Relaxed structures from a DFT study of CH3NCH adsorbed on Si-terminated MnP-type RhSi(011) (axes b < a < c)

They can include metastable forms and reference structures, such as a clean host or a free molecule. Learned potentials proposed many of the starting structures, and made any amorphous part.

A slab (C2H4NRh48Si48), relaxed in rev-vdW-DF2 with the first 48 atoms held:
103
Lattice="13.2151 0 0 -5.5688 11.9845 0 0 0 25" pbc="T T F"
Si 12.645 1.027 6
Si 5.431 1.414 6
Si 7.949 4.023 6
Si 0.735 4.41 6
Si 3.253 7.019 6
Si 9.255 7.406 6
Si -1.443 10.016 6
Si 4.559 10.403 6
Rh 10.353 0.718 6.726
Rh 1.421 2.201 6.726
Rh 5.657 3.714 6.726
Rh 9.94 5.197 6.726
Rh 0.961 6.71 6.726
Rh 5.244 8.194 6.726
Rh -3.735 9.707 6.726
Rh 0.548 11.19 6.726
Rh 3.475 0.243 6.992
Rh 7.711 1.756 6.992
Rh -1.221 3.239 6.992
Rh 3.015 4.752 6.992
Rh 7.298 6.235 6.992
Rh -1.681 7.748 6.992
Rh 2.602 9.231 6.992
Rh 6.838 10.744 6.992
Si 3.701 2.543 7.718
Si 9.702 2.93 7.718
Si -0.995 5.539 7.718
Si 5.006 5.926 7.718
Si 7.524 8.535 7.718
Si 0.31 8.922 7.718
Si 2.828 11.531 7.718
Si -4.386 11.918 7.718
Si 0.161 2.173 8.795
Si 6.162 2.559 8.795
Si 8.68 5.169 8.795
Si 1.466 5.556 8.795
Si 3.984 8.165 8.795
Si -3.23 8.552 8.795
Si -0.712 11.161 8.795
Si 5.289 11.548 8.795
Rh 6.848 0.35 9.521
Rh 11.084 1.863 9.521
Rh 2.152 3.346 9.521
Rh 6.388 4.859 9.521
Rh -2.544 6.343 9.521
Rh 1.692 7.856 9.521
Rh 5.975 9.339 9.521
Rh -3.004 10.852 9.521
Rh 4.223 1.396 9.734
Rh 8.438 2.92 9.732
Rh -0.471 4.396 9.736
Rh 3.746 5.919 9.734
Rh 8.045 7.39 9.735
Rh -0.955 8.909 9.728
Rh 7.57 11.907 9.737
Rh 3.343 10.378 9.781
Si 9.118 0.723 10.473
Si 1.932 1.08 10.482
Si 4.427 3.707 10.478
Si 10.448 4.082 10.485
Si -0.284 6.713 10.479
Si 5.752 7.078 10.477
Si 8.251 9.698 10.49
Si 1.047 10.069 10.467
Si 2.269 6.792 11.635
Si 4.775 9.47 11.649
Si 5.62 0.46 11.662
Si 11.712 0.8 11.667
Si 0.92 3.449 11.659
Si 7.006 3.798 11.664
Si 9.438 6.461 11.669
Si -2.375 9.775 11.666
Rh 3.329 0.162 12.261
Rh 7.701 1.588 12.269
Rh -1.382 3.168 12.269
Rh 3.007 4.583 12.259
Rh 7.129 6.167 12.262
Rh -1.69 7.563 12.29
Rh 6.843 10.579 12.286
Rh 2.511 9.098 12.377
Rh 0.727 1.165 12.505
Rh 5.013 2.644 12.497
Rh 9.23 4.168 12.503
Rh 0.307 5.623 12.459
Rh 4.537 7.164 12.513
Rh 8.837 8.636 12.51
Rh -0.132 10.121 12.473
Rh 4.131 11.633 12.477
Si 9.936 1.951 13.03
Si 2.716 2.346 13.04
Si 5.23 4.951 13.037
Si -4.137 10.939 13.047
Si -1.99 5.342 13.062
Si 6.541 8.34 13.051
Si 1.817 11.351 13.053
Si 0.49 7.909 13.205
C 2.6 8.5 14.295
N 1.501 7.951 14.754
H 3.445 8.629 14.992
H 1.088 6.345 16.032
C 1.293 7.424 16.094
H 0.429 7.92 16.559
H 2.19 7.592 16.707

A slab (C2H4NRh48Si48), relaxed in rev-vdW-DF2 with the first 48 atoms held:
103
Lattice="13.2151 0 0 -5.5688 11.9845 0 0 0 25" pbc="T T F"
Si 12.645 1.027 6
Si 5.431 1.414 6
Si 7.949 4.023 6
Si 0.735 4.41 6
Si 3.253 7.019 6
Si 9.255 7.406 6
Si -1.443 10.016 6
Si 4.559 10.403 6
Rh 10.353 0.718 6.726
Rh 1.421 2.201 6.726
Rh 5.657 3.714 6.726
Rh 9.94 5.197 6.726
Rh 0.961 6.71 6.726
Rh 5.244 8.194 6.726
Rh -3.735 9.707 6.726
Rh 0.548 11.19 6.726
Rh 3.475 0.243 6.992
Rh 7.711 1.756 6.992
Rh -1.221 3.239 6.992
Rh 3.015 4.752 6.992
Rh 7.298 6.235 6.992
Rh -1.681 7.748 6.992
Rh 2.602 9.231 6.992
Rh 6.838 10.744 6.992
Si 3.701 2.543 7.718
Si 9.702 2.93 7.718
Si -0.995 5.539 7.718
Si 5.006 5.926 7.718
Si 7.524 8.535 7.718
Si 0.31 8.922 7.718
Si 2.828 11.531 7.718
Si -4.386 11.918 7.718
Si 0.161 2.173 8.795
Si 6.162 2.559 8.795
Si 8.68 5.169 8.795
Si 1.466 5.556 8.795
Si 3.984 8.165 8.795
Si -3.23 8.552 8.795
Si -0.712 11.161 8.795
Si 5.289 11.548 8.795
Rh 6.848 0.35 9.521
Rh 11.084 1.863 9.521
Rh 2.152 3.346 9.521
Rh 6.388 4.859 9.521
Rh -2.544 6.343 9.521
Rh 1.692 7.856 9.521
Rh 5.975 9.339 9.521
Rh -3.004 10.852 9.521
Rh 4.223 1.395 9.734
Rh 8.444 2.919 9.735
Rh 3.743 5.912 9.728
Rh 8.045 7.385 9.733
Rh -0.951 8.927 9.717
Rh 3.349 10.382 9.728
Rh 7.569 11.91 9.733
Rh -0.448 4.426 9.798
Si -0.27 6.744 10.448
Si 9.124 0.706 10.482
Si 1.933 1.071 10.48
Si 4.428 3.704 10.482
Si 10.454 4.068 10.508
Si 5.748 7.075 10.478
Si 8.25 9.695 10.476
Si 1.059 10.071 10.487
Si 2.278 6.799 11.649
Si 5.619 0.452 11.668
Si 11.698 0.794 11.671
Si 0.907 3.383 11.658
Si 7.009 3.782 11.665
Si 9.435 6.434 11.664
Si 4.733 9.446 11.66
Si -2.385 9.758 11.658
Rh -1.668 7.536 12.215
Rh 3.317 0.148 12.256
Rh 7.704 1.569 12.265
Rh -1.399 3.135 12.325
Rh 2.999 4.559 12.259
Rh 7.128 6.155 12.258
Rh 2.434 9.151 12.253
Rh 6.835 10.558 12.26
Rh 0.717 1.135 12.509
Rh 5.011 2.631 12.499
Rh 9.227 4.158 12.515
Rh 0.32 5.516 12.476
Rh 4.522 7.152 12.494
Rh 8.836 8.61 12.488
Rh -0.171 10.139 12.497
Rh 4.132 11.615 12.495
Si 2.721 2.313 13.047
Si 5.226 4.943 13.023
Si 6.524 8.328 13.035
Si -4.147 10.91 13.041
Si 9.925 1.929 13.058
Si -1.998 5.347 13.088
Si 1.832 11.307 13.06
Si 0.518 7.964 13.159
C 0.886 5.845 14.379
N 0.915 7.099 14.742
H 1.155 5.073 15.119
H 2.186 8.279 15.915
C 1.314 7.62 16.043
H 0.49 8.206 16.476
H 1.572 6.792 16.716

A slab (C2H4NRh48Si48), relaxed in rev-vdW-DF2 with the first 48 atoms held:
103
Lattice="13.2151 0 0 -5.5688 11.9845 0 0 0 25" pbc="T T F"
Si 12.645 1.027 6
Si 5.431 1.414 6
Si 7.949 4.023 6
Si 0.735 4.41 6
Si 3.253 7.019 6
Si 9.255 7.406 6
Si -1.443 10.016 6
Si 4.559 10.403 6
Rh 10.353 0.718 6.726
Rh 1.421 2.201 6.726
Rh 5.657 3.714 6.726
Rh 9.94 5.197 6.726
Rh 0.961 6.71 6.726
Rh 5.244 8.194 6.726
Rh -3.735 9.707 6.726
Rh 0.548 11.19 6.726
Rh 3.475 0.243 6.992
Rh 7.711 1.756 6.992
Rh -1.221 3.239 6.992
Rh 3.015 4.752 6.992
Rh 7.298 6.235 6.992
Rh -1.681 7.748 6.992
Rh 2.602 9.231 6.992
Rh 6.838 10.744 6.992
Si 3.701 2.543 7.718
Si 9.702 2.93 7.718
Si -0.995 5.539 7.718
Si 5.006 5.926 7.718
Si 7.524 8.535 7.718
Si 0.31 8.922 7.718
Si 2.828 11.531 7.718
Si -4.386 11.918 7.718
Si 0.161 2.173 8.795
Si 6.162 2.559 8.795
Si 8.68 5.169 8.795
Si 1.466 5.556 8.795
Si 3.984 8.165 8.795
Si -3.23 8.552 8.795
Si -0.712 11.161 8.795
Si 5.289 11.548 8.795
Rh 6.848 0.35 9.521
Rh 11.084 1.863 9.521
Rh 2.152 3.346 9.521
Rh 6.388 4.859 9.521
Rh -2.544 6.343 9.521
Rh 1.692 7.856 9.521
Rh 5.975 9.339 9.521
Rh -3.004 10.852 9.521
Rh 4.224 1.394 9.729
Rh 8.44 2.918 9.739
Rh -0.468 4.406 9.748
Rh 3.744 5.916 9.734
Rh 8.048 7.388 9.733
Rh 7.569 11.909 9.734
Rh -0.945 8.938 9.759
Rh 3.361 10.385 9.757
Si 1.084 10.093 10.437
Si 9.107 0.725 10.487
Si 1.929 1.083 10.481
Si 4.43 3.7 10.482
Si 10.45 4.079 10.488
Si -0.287 6.709 10.497
Si 5.76 7.073 10.468
Si 8.241 9.698 10.482
Si 2.279 6.778 11.643
Si 5.647 0.439 11.677
Si 11.704 0.807 11.67
Si 0.918 3.461 11.668
Si 7.008 3.782 11.669
Si 9.433 6.448 11.67
Si 4.746 9.449 11.65
Si -2.43 9.751 11.658
Rh 3.32 0.153 12.245
Rh 2.442 9.133 12.205
Rh 7.697 1.575 12.297
Rh -1.377 3.173 12.28
Rh 3.011 4.574 12.264
Rh 7.129 6.155 12.264
Rh -1.71 7.541 12.292
Rh 6.825 10.574 12.267
Rh -0.198 10.086 12.392
Rh 0.719 1.165 12.505
Rh 5.015 2.628 12.501
Rh 9.229 4.152 12.501
Rh 0.33 5.651 12.52
Rh 4.527 7.151 12.468
Rh 8.813 8.629 12.506
Rh 4.129 11.615 12.471
Si 2.716 2.335 13.034
Si 5.235 4.938 13.041
Si 6.517 8.331 13.039
Si -4.161 10.94 13.047
Si 9.933 1.938 13.057
Si -2.002 5.333 13.072
Si 0.476 7.923 13.188
Si 1.856 11.36 13.219
N 1.552 8.874 14.271
C 0.871 10.205 14.287
H 2.836 7.522 15.231
H 0.216 10.385 15.151
C 2.39 8.511 15.412
H 3.194 9.253 15.536
H 1.784 8.477 16.333

A slab (C2H4NRh48Si48), relaxed in rev-vdW-DF2 with the first 48 atoms held:
103
Lattice="13.2151 0 0 -5.5688 11.9845 0 0 0 25" pbc="T T F"
Si 12.645 1.027 6
Si 5.431 1.414 6
Si 7.949 4.023 6
Si 0.735 4.41 6
Si 3.253 7.019 6
Si 9.255 7.406 6
Si -1.443 10.016 6
Si 4.559 10.403 6
Rh 10.353 0.718 6.726
Rh 1.421 2.201 6.726
Rh 5.657 3.714 6.726
Rh 9.94 5.197 6.726
Rh 0.961 6.71 6.726
Rh 5.244 8.194 6.726
Rh -3.735 9.707 6.726
Rh 0.548 11.19 6.726
Rh 3.475 0.243 6.992
Rh 7.711 1.756 6.992
Rh -1.221 3.239 6.992
Rh 3.015 4.752 6.992
Rh 7.298 6.235 6.992
Rh -1.681 7.748 6.992
Rh 2.602 9.231 6.992
Rh 6.838 10.744 6.992
Si 3.701 2.543 7.718
Si 9.702 2.93 7.718
Si -0.995 5.539 7.718
Si 5.006 5.926 7.718
Si 7.524 8.535 7.718
Si 0.31 8.922 7.718
Si 2.828 11.531 7.718
Si -4.386 11.918 7.718
Si 0.161 2.173 8.795
Si 6.162 2.559 8.795
Si 8.68 5.169 8.795
Si 1.466 5.556 8.795
Si 3.984 8.165 8.795
Si -3.23 8.552 8.795
Si -0.712 11.161 8.795
Si 5.289 11.548 8.795
Rh 6.848 0.35 9.521
Rh 11.084 1.863 9.521
Rh 2.152 3.346 9.521
Rh 6.388 4.859 9.521
Rh -2.544 6.343 9.521
Rh 1.692 7.856 9.521
Rh 5.975 9.339 9.521
Rh -3.004 10.852 9.521
Rh 4.226 1.395 9.735
Rh 8.447 2.925 9.742
Rh -0.467 4.395 9.743
Rh 3.741 5.917 9.732
Rh 8.045 7.386 9.735
Rh -0.95 8.928 9.693
Rh 7.567 11.91 9.728
Rh 3.34 10.376 9.75
Si -0.25 6.722 10.416
Si 9.124 0.709 10.487
Si 1.934 1.074 10.476
Si 4.434 3.706 10.48
Si 10.438 4.089 10.526
Si 5.75 7.077 10.477
Si 8.245 9.698 10.47
Si 1.053 10.054 10.515
Si 0.922 3.398 11.63
Si -2.384 9.781 11.64
Si 5.624 0.443 11.675
Si 11.693 0.803 11.663
Si 7.055 3.799 11.684
Si 9.442 6.432 11.679
Si 2.262 6.801 11.675
Si 4.699 9.449 11.682
Rh -1.697 7.552 12.089
Rh 6.824 10.566 12.247
Rh 3.315 0.162 12.262
Rh 7.72 1.584 12.278
Rh -1.4 3.162 12.251
Rh 3.01 4.558 12.254
Rh 7.136 6.166 12.265
Rh 2.401 9.113 12.322
Rh 0.325 5.553 12.384
Rh 0.713 1.157 12.5
Rh 5.027 2.632 12.491
Rh 4.521 7.15 12.488
Rh 8.829 8.625 12.48
Rh -0.177 10.133 12.52
Rh 4.137 11.633 12.507
Rh 9.284 4.218 12.604
Si 2.722 2.333 13.043
Si 5.241 4.942 13.019
Si 6.518 8.338 13.032
Si -4.156 10.924 13.029
Si 9.947 1.962 13.085
Si 1.831 11.308 13.067
Si -1.931 5.458 13.263
Si 0.383 7.883 13.261
C 0.355 6.391 14.44
N -0.756 5.608 14.698
H 1.228 6.143 15.061
H -1.533 3.942 15.716
H 0.251 4.067 15.755
C -0.69 4.64 15.798
H -0.751 5.165 16.763

A slab (C2H4NRh48Si48), relaxed in rev-vdW-DF2 with the first 48 atoms held:
103
Lattice="13.2151 0 0 -5.5688 11.9845 0 0 0 25" pbc="T T F"
Si 12.645 1.027 6
Si 5.431 1.414 6
Si 7.949 4.023 6
Si 0.735 4.41 6
Si 3.253 7.019 6
Si 9.255 7.406 6
Si -1.443 10.016 6
Si 4.559 10.403 6
Rh 10.353 0.718 6.726
Rh 1.421 2.201 6.726
Rh 5.657 3.714 6.726
Rh 9.94 5.197 6.726
Rh 0.961 6.71 6.726
Rh 5.244 8.194 6.726
Rh -3.735 9.707 6.726
Rh 0.548 11.19 6.726
Rh 3.475 0.243 6.992
Rh 7.711 1.756 6.992
Rh -1.221 3.239 6.992
Rh 3.015 4.752 6.992
Rh 7.298 6.235 6.992
Rh -1.681 7.748 6.992
Rh 2.602 9.231 6.992
Rh 6.838 10.744 6.992
Si 3.701 2.543 7.718
Si 9.702 2.93 7.718
Si -0.995 5.539 7.718
Si 5.006 5.926 7.718
Si 7.524 8.535 7.718
Si 0.31 8.922 7.718
Si 2.828 11.531 7.718
Si -4.386 11.918 7.718
Si 0.161 2.173 8.795
Si 6.162 2.559 8.795
Si 8.68 5.169 8.795
Si 1.466 5.556 8.795
Si 3.984 8.165 8.795
Si -3.23 8.552 8.795
Si -0.712 11.161 8.795
Si 5.289 11.548 8.795
Rh 6.848 0.35 9.521
Rh 11.084 1.863 9.521
Rh 2.152 3.346 9.521
Rh 6.388 4.859 9.521
Rh -2.544 6.343 9.521
Rh 1.692 7.856 9.521
Rh 5.975 9.339 9.521
Rh -3.004 10.852 9.521
Rh 4.226 1.397 9.727
Rh 8.439 2.917 9.746
Rh 3.743 5.918 9.731
Rh 8.049 7.388 9.727
Rh -0.963 8.903 9.717
Rh 3.361 10.386 9.733
Rh 7.567 11.91 9.735
Rh -0.466 4.41 9.75
Si 1.077 10.077 10.418
Si 9.097 0.719 10.492
Si 1.926 1.091 10.475
Si 4.434 3.702 10.48
Si 10.45 4.083 10.491
Si -0.268 6.716 10.525
Si 5.756 7.072 10.47
Si 8.24 9.696 10.485
Si 4.763 9.455 11.641
Si -2.43 9.757 11.647
Si 5.65 0.443 11.698
Si 11.705 0.811 11.67
Si 0.912 3.493 11.681
Si 7.023 3.764 11.681
Si 9.454 6.465 11.674
Si 2.27 6.796 11.668
Rh 3.311 0.167 12.227
Rh 2.471 9.121 12.169
Rh 7.699 1.544 12.327
Rh -1.379 3.181 12.28
Rh 3.019 4.584 12.254
Rh 7.139 6.157 12.251
Rh -1.676 7.571 12.3
Rh -0.208 10.127 12.307
Rh 6.834 10.579 12.271
Rh 0.718 1.179 12.499
Rh 5.018 2.634 12.504
Rh 9.242 4.167 12.507
Rh 0.346 5.684 12.548
Rh 4.538 7.163 12.48
Rh 8.823 8.636 12.515
Rh 4.137 11.618 12.462
Si 2.716 2.348 13.024
Si 5.245 4.946 13.031
Si 6.526 8.333 13.042
Si -4.153 10.951 13.043
Si 9.928 1.937 13.063
Si -1.979 5.354 13.076
Si 1.829 11.236 13.221
Si 0.559 8.042 13.288
C 1.928 8.899 14.304
N 1.825 10.263 14.712
H 2.619 8.306 14.924
C 2.126 10.614 16.089
H 2.125 11.707 16.194
H 3.118 10.23 16.387
H 1.372 10.192 16.774
